Relaxed point defects in Ti7B4C5 (R-3m)

Each is one defect in a periodic cell, named by the atoms that it adds and removes. Nearby atoms may have rearranged, and its site needn't be the most stable one. Unless it was free, the lattice is the bulk crystal's, which may come from another functional.

One interstitial H atom (B12C15HTi21), relaxed in r2SCAN with the lattice free:
49
Lattice="9.1754 -1.7546 19.0283 -13.7508 -0.8859 -19.035 18.331 -1.763 19.037" pbc="T T T"
Ti -6.097 -1.765 -5.735
Ti -3.053 -1.765 -5.738
B -3.054 -1.766 -1.644
B -0.002 -1.768 -1.641
B -1.528 -0.885 -1.577
Ti -0.005 -0.005 -0.004
B -0.005 -1.769 1.564
B 3.047 -1.772 1.567
B 1.521 -0.889 1.632
Ti 1.52 -2.652 3.28
Ti 4.572 -2.656 3.283
Ti -1.531 -2.65 3.278
C -0.007 -1.77 4.464
C 3.045 -1.773 4.471
C 6.097 -1.775 4.473
Ti 4.57 -0.897 5.725
C 1.518 -2.65 6.981
C 4.572 -2.657 6.984
C 7.619 -2.66 6.985
Ti 3.056 -1.784 8.229
Ti 6.091 -1.759 8.232
Ti 9.116 -1.796 8.159
C 6.152 -3.506 9.494
C 4.579 -0.884 9.51
C 7.632 -0.889 9.513
H 9.792 -1.403 9.853
Ti 10.736 -2.693 10.829
Ti 4.571 -2.581 10.824
Ti 7.661 -2.634 10.789
C 6.126 -1.758 12.037
C 9.18 -1.757 12.037
C 12.227 -1.76 12.043
Ti 9.176 -3.515 13.299
C 7.649 -2.639 14.548
C 10.703 -2.643 14.553
C 13.754 -2.643 14.556
Ti 9.174 -1.759 15.74
Ti 12.225 -1.762 15.742
Ti 15.277 -1.765 15.745
B 12.226 -3.526 17.39
B 10.699 -2.643 17.455
B 13.751 -2.645 17.458
Ti 12.223 -1.763 19.027
Ti 15.275 -1.766 19.03
B 15.275 -3.529 20.599
B 13.748 -2.646 20.663
B 16.8 -2.649 20.666
Ti 19.849 -2.653 24.761
Ti 16.793 -2.648 24.757
